Relaxed crystal structures

ScTeSe4 (C2/m), relaxed in r2SCAN+rVV10:
{"group": "C2/m", "cell": {"a": 12.077, "b": 3.828, "c": 6.759, "beta": 96.55}, "sites": [["Sc", "2a", 0, 0, 0], ["Te", "2d", 0, 0.5, 0.5], ["Se", "4i", 0.135, 0, 0.3529], ["Se", "4i", 0.3728, 0, 0.1379]]}

BiTeSe4 (P2/m), relaxed in r2SCAN+rVV10:
{"group": "P2/m", "cell": {"a": 6.548, "b": 3.938, "c": 6.887, "beta": 110.67}, "sites": [["Bi", "1a", 0, 0, 0], ["Te", "1f", 0, 0.5, 0.5], ["Se", "2m", 0.2763, 0, 0.7489], ["Se", "2n", 0.2802, 0.5, 0.2725]]}

AsTeSe4 (C2/m), relaxed in r2SCAN+rVV10:
{"group": "C2/m", "cell": {"a": 12.515, "b": 3.758, "c": 6.498, "beta": 99.78}, "sites": [["As", "2a", 0, 0, 0], ["Te", "2d", 0, 0.5, 0.5], ["Se", "4i", 0.1354, 0, 0.3634], ["Se", "4i", 0.3691, 0, 0.1104]]}

As2Se3 (R-3m), no spin, relaxed in r2SCAN+rVV10:
{"group": "R-3m", "cell": {"a": 3.772, "c": 28.14}, "sites": [["As", "6c", 0, 0, 0.3956], ["Se", "3a", 0, 0, 0], ["Se", "6c", 0, 0, 0.2194]]}

BiTeSe4 (P2/m), relaxed in r2SCAN+D3:
{"group": "P2/m", "cell": {"a": 6.529, "b": 3.933, "c": 6.879, "beta": 110.71}, "sites": [["Bi", "1a", 0, 0, 0], ["Te", "1f", 0, 0.5, 0.5], ["Se", "2m", 0.2765, 0, 0.7489], ["Se", "2n", 0.2805, 0.5, 0.2728]]}

AsTeSe4 (C2/m), relaxed in r2SCAN+D3:
{"group": "C2/m", "cell": {"a": 12.464, "b": 3.752, "c": 6.486, "beta": 99.82}, "sites": [["As", "2a", 0, 0, 0], ["Te", "2d", 0, 0.5, 0.5], ["Se", "4i", 0.1357, 0, 0.3637], ["Se", "4i", 0.3688, 0, 0.1103]]}
